Relaxed surfaces of TaSr2Na3O6 (Fddd)

Miller indices refer to the conventional cell with roughly a = 6.7 Å, b = 9.7 Å, c = 20.1 Å. A slab's termination, or an adsorbate's site, needn't be the most stable one. Unless it was free, the lattice is the bulk crystal's, which may come from another functional.

A (103) slab (18 Na, 36 O, 12 Sr and 6 Ta atoms), relaxed in RPBE:
72
Lattice="10.0006 0 0 0 14.783 0 0 0 21.1393" pbc="T T F"
Na 8.788 7.277 7.841
Na 6.212 14.668 7.841
Sr 1.308 0.047 7.989
O 3.749 0.058 7.999
O 4.303 5.016 7.972
O 1.251 7.45 7.999
Sr 3.692 7.439 7.989
O 0.697 12.407 7.972
Sr 3.818 2.528 8.058
Na 8.668 2.691 8.105
O 8.21 5.006 8.12
O 6.248 7.001 8.142
Sr 1.182 9.92 8.058
Na 6.332 10.083 8.105
O 6.79 12.397 8.12
O 8.752 14.392 8.142
O 6.25 3.015 8.186
Na 1.173 5.057 8.175
O 8.751 10.407 8.186
Na 3.828 12.448 8.175
Ta 6.252 4.993 8.411
Ta 8.749 12.384 8.411
O 1.309 2.602 8.52
O 3.691 9.994 8.52
O 6.222 5.026 10.308
O 8.779 12.417 10.308
Na 3.687 0.14 10.434
Na 1.313 7.531 10.434
O 1.268 0.518 10.5
O 3.733 7.909 10.5
Sr 8.817 0.218 10.564
Ta 1.326 2.577 10.57
O 3.368 2.577 10.57
Na 6.076 2.577 10.57
O 9.263 2.577 10.57
O 1.268 4.636 10.639
Sr 8.817 4.937 10.575
Sr 6.184 7.609 10.564
O 1.632 9.969 10.57
Ta 3.675 9.969 10.57
O 5.738 9.969 10.57
Na 8.925 9.969 10.57
O 3.733 12.028 10.639
Sr 6.184 12.328 10.575
Na 3.687 5.015 10.705
Na 1.313 12.406 10.705
O 6.222 0.128 10.832
O 8.779 7.52 10.832
O 1.309 2.552 12.619
O 3.691 9.943 12.619
Ta 6.252 0.162 12.728
Ta 8.749 7.553 12.728
Na 1.173 0.097 12.964
O 8.21 0.148 13.019
O 6.25 2.139 12.953
Na 8.668 2.463 13.034
O 8.752 5.545 12.997
Na 3.828 7.489 12.964
O 6.79 7.54 13.019
O 8.751 9.531 12.953
Na 6.332 9.855 13.034
O 6.248 12.937 12.997
Sr 3.818 2.626 13.081
Sr 1.308 5.107 13.15
O 3.749 5.096 13.14
Sr 1.182 10.017 13.081
O 1.251 12.488 13.14
Sr 3.692 12.499 13.15
O 4.303 0.138 13.168
O 0.697 7.53 13.168
Na 6.212 5.269 13.298
Na 8.788 12.661 13.298

A (103) slab with H added as an adsorbate (1 H, 18 Na, 36 O, 12 Sr and 6 Ta atoms), relaxed in RPBE with the first 46 atoms held:
73
Lattice="10.0006 0 0 0 14.783 0 0 0 21.1393" pbc="T T F"
Na 8.788 7.277 6.591
Na 6.212 14.668 6.591
Sr 1.308 0.047 6.739
O 3.749 0.058 6.749
O 4.303 5.016 6.722
O 1.251 7.45 6.749
Sr 3.692 7.439 6.739
O 0.697 12.407 6.722
Sr 3.818 2.528 6.808
Sr 1.182 9.92 6.808
Na 8.668 2.691 6.855
O 6.25 3.015 6.936
O 8.21 5.006 6.87
Na 1.173 5.057 6.925
O 6.248 7.001 6.892
Na 6.332 10.083 6.855
O 8.751 10.407 6.936
Na 3.828 12.448 6.925
O 6.79 12.397 6.87
O 8.752 14.392 6.892
Ta 6.252 4.993 7.161
Ta 8.749 12.384 7.161
O 1.309 2.602 7.27
O 3.691 9.994 7.27
O 6.222 5.026 9.058
O 8.779 12.417 9.058
Na 3.687 0.14 9.184
Na 1.313 7.531 9.184
Sr 8.817 0.218 9.314
O 1.268 0.518 9.25
Ta 1.326 2.577 9.32
O 3.368 2.577 9.32
Na 6.076 2.577 9.32
O 9.263 2.577 9.32
Sr 8.817 4.937 9.325
Sr 6.184 7.609 9.314
O 3.733 7.909 9.25
O 1.632 9.969 9.32
Ta 3.675 9.969 9.32
O 5.738 9.969 9.32
Na 8.925 9.969 9.32
Sr 6.184 12.328 9.325
O 1.268 4.636 9.389
O 3.733 12.028 9.389
Na 3.687 5.015 9.455
Na 1.313 12.406 9.455
O 6.237 0.117 9.584
O 8.773 7.535 9.571
O 1.312 2.554 11.371
O 3.687 9.957 11.37
Ta 6.264 0.136 11.476
Ta 8.764 7.582 11.462
O 6.22 2.112 11.713
O 8.765 5.544 11.745
Na 3.741 7.632 11.702
O 8.766 9.536 11.703
Na 1.073 0.069 11.756
O 8.218 0.133 11.764
Na 8.646 2.422 11.845
O 6.816 7.538 11.764
Na 6.333 9.858 11.814
Sr 1.186 10.035 11.849
O 6.252 12.924 11.754
O 4.293 0.104 11.875
Sr 3.778 2.453 11.881
O 0.724 7.509 11.859
O 1.234 12.481 11.885
Sr 3.678 12.494 11.911
Sr 1.131 5.059 11.986
O 3.815 5.178 11.984
Na 8.782 12.64 12.07
Na 6.462 5.276 12.198
H 3.888 5.267 12.959
